Relaxed point defects in Ag2HgGeSeS3 (Cm)

Each is one defect in a periodic cell, named by the atoms that it adds and removes. Nearby atoms may have rearranged, and its site needn't be the most stable one. Unless it was free, the lattice is the bulk crystal's, which may come from another functional.

Zn in place of one Ag atom (Ag11Ge6Hg6S18Se6Zn, charge +1), relaxed in r2SCAN:
48
Lattice="-8.0714 3.9876 5.8856 8.1866 -3.9876 5.8983 8.129 7.9752 0.0064" pbc="T T T"
S 1.936 2.177 1.359
S 6.182 6.171 1.462
Hg 1.916 -0.081 2.84
Ge 1.913 3.987 2.795
Ge 6.115 7.956 2.808
Hg 5.942 3.985 2.881
S 0.128 3.982 4.129
S 8.267 3.984 4.141
S 4.282 7.993 4.081
S 4.202 -0.001 4.155
Se 3.738 3.953 4.33
Se -4.272 3.937 4.388
Se -0.244 7.943 4.384
Se 7.906 7.979 4.37
Se 7.897 -0.014 4.459
Se 11.887 4.02 4.453
Ag 4.253 6.175 5.835
Zn 8.213 -2.067 5.854
Ag 4.187 1.804 5.902
Ag 12.374 1.802 5.885
Ag 0.171 2.189 5.889
Ag 8.318 2.232 5.915
Ag 0.167 5.755 5.922
Ag 8.286 5.772 5.901
Ag -3.912 6.092 5.942
Ag 4.274 9.699 5.917
Ag 0.169 10.127 5.857
Ag 4.2 -1.746 5.965
S 6.303 -2.202 7.283
S 6.198 2.253 7.337
S 2.168 9.712 7.34
S 2.133 1.812 7.421
S 10.292 1.787 7.363
S -1.885 2.163 7.412
S -1.9 5.724 7.423
S 6.212 5.802 7.411
S 2.175 6.178 7.384
S 10.23 6.248 7.442
Hg 6.038 0.081 8.735
Ge 2.053 0.054 8.809
Ge -2.036 3.937 8.774
Hg 2.032 4.02 8.792
Ge 6.107 3.998 8.76
Hg 10.106 3.994 8.775
Ge 2.031 7.963 8.753
Hg 5.958 7.96 8.815
S 4.315 3.944 10.096
S 0.236 0.129 10.197

Zn in place of one Ag atom (Ag11Ge6Hg6S18Se6Zn, charge -1), relaxed in r2SCAN:
48
Lattice="-8.0714 3.9876 5.8856 8.1866 -3.9876 5.8983 8.129 7.9752 0.0064" pbc="T T T"
S 1.863 1.849 1.038
S 6.227 6.152 1.474
Hg 1.841 -0.051 2.65
Ge 6.142 7.96 2.79
Ge 2.111 3.83 2.874
Hg 5.925 3.995 2.999
Hg -2.011 4.081 3.02
S 4.264 8.051 3.968
S 4.153 -0.037 4.131
S 8.283 3.914 4.194
Se -4.275 3.848 4.342
S 0.164 4.006 4.251
Se 7.932 7.908 4.363
Se -0.203 7.963 4.358
Se 7.872 -0.071 4.481
Se 11.897 3.979 4.495
Se 3.995 4.193 4.652
Zn 8.15 -2.233 5.729
Ag 4.133 1.853 5.773
Ag 0.212 2.116 5.85
Ag 8.179 5.701 5.937
Ag 0.172 5.822 5.944
Ag -3.89 5.998 5.93
Ag 4.19 6.484 5.933
Ag 4.332 9.595 5.931
Ag 0.206 10.121 5.868
Ag 4.266 -1.756 5.971
Ag 12.332 1.763 6.02
Ag 8.255 2.16 6.027
S 6.339 -2.205 7.274
S 10.211 6.374 7.32
S 2.198 9.622 7.35
S 10.268 1.819 7.443
S 2.156 1.868 7.43
S -1.865 2.191 7.419
S 6.117 2.209 7.405
S -1.912 5.776 7.467
S 6.167 5.783 7.458
S 2.155 6.152 7.456
Hg 10.017 4.072 8.493
Ge 2.06 0.085 8.781
Ge -2.062 3.961 8.787
Ge 6.103 3.976 8.8
Ge 2.037 7.933 8.814
Hg 5.923 7.975 8.81
Hg 2.057 4.001 8.878
S 0.177 0.011 10.065
S 4.332 3.939 10.177
